Crystal record: Hf5Se8 (C2/m)

This crystal was built from Hf5Te8 (C2/m; itself a constructed crystal) by replacing Te by Se.

Method
We optimised the atoms and lattice with plane-wave r2SCAN in VASP, keeping the symmetry. For comparison we relaxed it with PBEsol (GPAW) and the machine-learned potential MACE-MPA-0.

Computing times, on virtual CPUs of a shared Intel Xeon server
Method | k-points | One run
r2SCAN (VASP) | 5×5×5 | not given
PBEsol (GPAW) | 5×5×5 | 2.3 min on 8 CPUs
OFR2 (VASP) | 5×5×5 | not given
MACE-MPA-0 | n/a | under 1 s on 1 CPU
One run is the wall time to compute the 13-atom cell from scratch, at fixed geometry with those k-points, plus any analysis of its bands, orbitals and charges, which differs between methods.

The density of states is a broadened average over interpolated bands, and can be 20% or more from the value at the Fermi level itself.

Structure
The crystal is monoclinic (C2/m). Its primitive cell in extended XYZ format, in Å:
13
Lattice="6.2716 -3.7461 -0.0051 6.2716 3.7461 -0.0051 -6.2048 0 6.4796" pbc="T T T"
Se -1.569 0 2.179
Se 7.907 0 4.291
Se 1.567 0 4.325
Se 4.772 0 2.144
Se 7.793 -1.841 1.106
Se -1.454 1.841 5.364
Se -1.454 -1.841 5.364
Se 7.793 1.841 1.106
Hf 0 0 0
Hf 3.169 -1.766 3.235
Hf 3.169 1.766 3.235
Hf 3.127 0 0.065
Hf 3.212 0 6.405

Stability
At 0 K, MACE-MPA-0 finds no imaginary vibration in a supercell of 52 atoms.

Properties
Formation energy (eV/atom): r2SCAN gives −1.481, PBEsol gives −1.312, MACE-MPA-0 gives −1.298
Volume per atom (Å³): r2SCAN gives 23.40, PBEsol gives 22.62, MACE-MPA-0 gives 23.75
Bulk modulus (GPa): MACE-MPA-0 gives 53
Density of states within 0.4 eV of E_F (states/eV per atom): r2SCAN gives 0.38, PBEsol gives 0.38

It has no band gap in r2SCAN, and the states at the Fermi level are mainly Hf d.